Relaxed structures: Fm-3m Au(100) on Fm-3m MgO(100)

1 cell of Au(100) on 1 of MgO(100), with [01-1] along [011]; the film is strained by +1.8% and +1.8% in the plane and −3.3% along its normal. The learned potential PET-MAD placed the film on the substrate, for up to three pairs of terminations. DFT then relaxed up to 6 Å on each side of the interface, with the rest of the substrate held and the rest of the film rigid, and the same atoms of each slab alone.

The interface (6 Au, 9 Mg and 9 O atoms), relaxed in r2SCAN+rVV10:
24
Lattice="2.9591 0 0 0 2.9591 0 0 0 43.2" pbc="T T F"
Mg 2.956 0 6.931
O 1.477 1.479 6.915
Mg 1.477 1.479 9.019
O 2.956 2.958 9.038
O 1.478 1.479 11.131
Mg 2.957 2.959 11.114
O 0 0 13.214
Mg 1.48 1.48 13.214
Mg 0 0 15.306
O 1.48 1.48 15.306
O 0 0 17.399
Mg 1.48 1.48 17.399
O 1.48 1.479 19.5
Mg 0.001 2.959 19.501
Mg 1.481 1.479 21.6
O 0.001 2.958 21.608
O 1.481 1.479 23.699
Mg 0.001 2.958 23.736
Au 1.504 1.463 26.317
Au 0.023 2.944 28.255
Au 1.502 1.464 30.234
Au 0.023 2.942 32.202
Au 1.501 1.457 34.21
Au 0.023 2.938 36.175

The slab of Fm-3m MgO(100) alone (9 Mg and 9 O atoms), relaxed in r2SCAN+rVV10:
18
Lattice="2.9591 0 0 0 2.9591 0 0 0 30.24" pbc="T T F"
Mg 2.956 0 6.745
O 1.477 1.479 6.729
Mg 1.477 1.479 8.833
O 2.956 2.958 8.852
O 1.478 1.479 10.945
Mg 2.957 2.959 10.928
O 0 0 13.028
Mg 1.48 1.48 13.028
Mg 0 0 15.12
O 1.48 1.48 15.12
O 0 0 17.213
Mg 1.48 1.48 17.213
Mg 0.001 0 19.311
O 1.48 1.479 19.314
O 0.001 0 21.41
Mg 1.481 1.479 21.415
Mg 0.001 0 23.493
O 1.481 1.479 23.539

The strained slab of Fm-3m Au(100) alone (6 Au atoms), relaxed in r2SCAN+rVV10:
6
Lattice="2.9591 0 0 0 2.9591 0 0 0 23.04" pbc="T T F"
Au 1.518 1.454 6.672
Au 0.038 2.934 8.586
Au 1.517 1.454 10.555
Au 0.036 2.933 12.518
Au 1.514 1.448 14.526
Au 0.036 2.929 16.491
